Relaxed structures from a DFT study of atomic N adsorbed on Al-terminated θ-CuAl2(001)

They can include metastable forms and reference structures, such as a clean host or a free molecule. Learned potentials proposed many of the starting structures, and made any amorphous part.

A slab (Al64Cu24N), relaxed in rev-vdW-DF2 with the first 48 atoms held:
89
Lattice="12.0884 0 0 0 12.0884 0 0 0 22.5" pbc="T T F"
Al 3.979 0.957 6
Al 10.023 0.957 6
Al 0.957 2.065 6
Al 7.001 2.065 6
Al 5.088 3.979 6
Al 11.132 3.979 6
Al 2.065 5.088 6
Al 8.11 5.088 6
Al 3.979 7.001 6
Al 10.023 7.001 6
Al 0.957 8.11 6
Al 7.001 8.11 6
Al 5.088 10.023 6
Al 11.132 10.023 6
Al 2.065 11.132 6
Al 8.11 11.132 6
Cu 0 0 7.218
Cu 6.044 0 7.218
Cu 3.022 3.022 7.218
Cu 9.066 3.022 7.218
Cu 0 6.044 7.218
Cu 6.044 6.044 7.218
Cu 3.022 9.066 7.218
Cu 9.066 9.066 7.218
Al 2.065 0.957 8.435
Al 8.11 0.957 8.435
Al 5.088 2.065 8.435
Al 11.132 2.065 8.435
Al 0.957 3.979 8.435
Al 7.001 3.979 8.435
Al 3.979 5.088 8.435
Al 10.023 5.088 8.435
Al 2.065 7.001 8.435
Al 8.11 7.001 8.435
Al 5.088 8.11 8.435
Al 11.132 8.11 8.435
Al 0.957 10.023 8.435
Al 7.001 10.023 8.435
Al 3.979 11.132 8.435
Al 10.023 11.132 8.435
Cu 0 0 9.653
Cu 6.044 0 9.653
Cu 3.022 3.022 9.653
Cu 9.066 3.022 9.653
Cu 0 6.044 9.653
Cu 6.044 6.044 9.653
Cu 3.022 9.066 9.653
Cu 9.066 9.066 9.653
Al 3.959 0.931 10.799
Al 0.958 2.088 10.778
Al 6.993 2.092 10.815
Al 5.079 4.001 10.819
Al 11.155 3.98 10.778
Al 2.059 5.081 10.803
Al 8.106 5.088 10.824
Al 3.946 6.968 10.822
Al 9.998 6.981 10.799
Al 0.978 8.102 10.819
Al 6.99 8.116 10.824
Al 5.094 10.012 10.824
Al 11.158 10.015 10.816
Al 2.066 11.128 10.824
Al 8.135 11.156 10.8
Al 10.041 0.975 10.876
Cu 6.039 0.013 12.115
Cu 3.033 3.015 12.081
Cu 12.082 6.055 12.082
Cu 9.079 9.061 12.115
Cu 12.086 0.065 12.158
Cu 9.131 3.02 12.158
Cu 6.004 6.048 12.165
Cu 3.026 9.026 12.165
Al 8.135 0.925 13.1
Al 2.102 0.96 13.108
Al 5.112 2.103 13.091
Al 11.486 2.42 13.071
Al 7.002 3.939 13.12
Al 10.028 5.124 13.108
Al 8.149 6.964 13.098
Al 11.171 8.134 13.09
Al 5.176 8.198 13.093
Al 0.918 10.025 13.12
Al 7.022 10.044 13.117
Al 3.943 11.17 13.098
Al 9.991 11.157 13.1
Al 4.069 4.997 13.263
Al 1.98 7.087 13.26
Al 1.321 4.342 13.448
N 2.563 5.583 14.141

A slab (Al64Cu24N), relaxed in rev-vdW-DF2 with the first 48 atoms held:
89
Lattice="12.0884 0 0 0 12.0884 0 0 0 22.5" pbc="T T F"
Al 3.979 0.957 6
Al 10.023 0.957 6
Al 0.957 2.065 6
Al 7.001 2.065 6
Al 5.088 3.979 6
Al 11.132 3.979 6
Al 2.065 5.088 6
Al 8.11 5.088 6
Al 3.979 7.001 6
Al 10.023 7.001 6
Al 0.957 8.11 6
Al 7.001 8.11 6
Al 5.088 10.023 6
Al 11.132 10.023 6
Al 2.065 11.132 6
Al 8.11 11.132 6
Cu 0 0 7.218
Cu 6.044 0 7.218
Cu 3.022 3.022 7.218
Cu 9.066 3.022 7.218
Cu 0 6.044 7.218
Cu 6.044 6.044 7.218
Cu 3.022 9.066 7.218
Cu 9.066 9.066 7.218
Al 2.065 0.957 8.435
Al 8.11 0.957 8.435
Al 5.088 2.065 8.435
Al 11.132 2.065 8.435
Al 0.957 3.979 8.435
Al 7.001 3.979 8.435
Al 3.979 5.088 8.435
Al 10.023 5.088 8.435
Al 2.065 7.001 8.435
Al 8.11 7.001 8.435
Al 5.088 8.11 8.435
Al 11.132 8.11 8.435
Al 0.957 10.023 8.435
Al 7.001 10.023 8.435
Al 3.979 11.132 8.435
Al 10.023 11.132 8.435
Cu 0 0 9.653
Cu 6.044 0 9.653
Cu 3.022 3.022 9.653
Cu 9.066 3.022 9.653
Cu 0 6.044 9.653
Cu 6.044 6.044 9.653
Cu 3.022 9.066 9.653
Cu 9.066 9.066 9.653
Al 10.018 0.95 10.804
Al 0.911 2.116 10.764
Al 6.995 2.064 10.779
Al 5.074 3.976 10.768
Al 11.092 3.981 10.831
Al 2.074 5.15 10.804
Al 9.981 6.973 10.81
Al 0.941 8.133 10.814
Al 7.011 8.1 10.803
Al 5.112 9.98 10.793
Al 11.131 10.03 10.807
Al 8.154 11.12 10.807
Al 2.112 11.191 10.77
Al 4.022 1.049 10.928
Al 8.068 5.054 10.9
Al 4.01 7.032 10.874
Cu 6.034 12.016 11.972
Cu 0.043 0.031 12.08
Cu 2.992 3.108 12.092
Cu 12.065 6.052 12.126
Cu 3.042 9.092 12.135
Cu 8.966 2.99 12.187
Cu 6.046 6.027 12.2
Cu 9.03 9.118 12.163
Al 6.561 3.611 13.043
Al 2.001 1.112 13.133
Al 0.877 3.933 13.087
Al 9.973 5.106 13.125
Al 3.889 5.178 13.111
Al 2.048 7.032 13.138
Al 8.158 6.99 13.127
Al 11.148 8.156 13.089
Al 5.306 8.322 13.083
Al 0.943 10.018 13.085
Al 3.798 11.251 13.06
Al 8.437 0.843 13.243
Al 11.11 2.042 13.154
Al 10.263 11.023 13.234
Al 7.122 10.237 13.444
N 6.896 12.075 13.877
Al 5.485 1.245 14.004
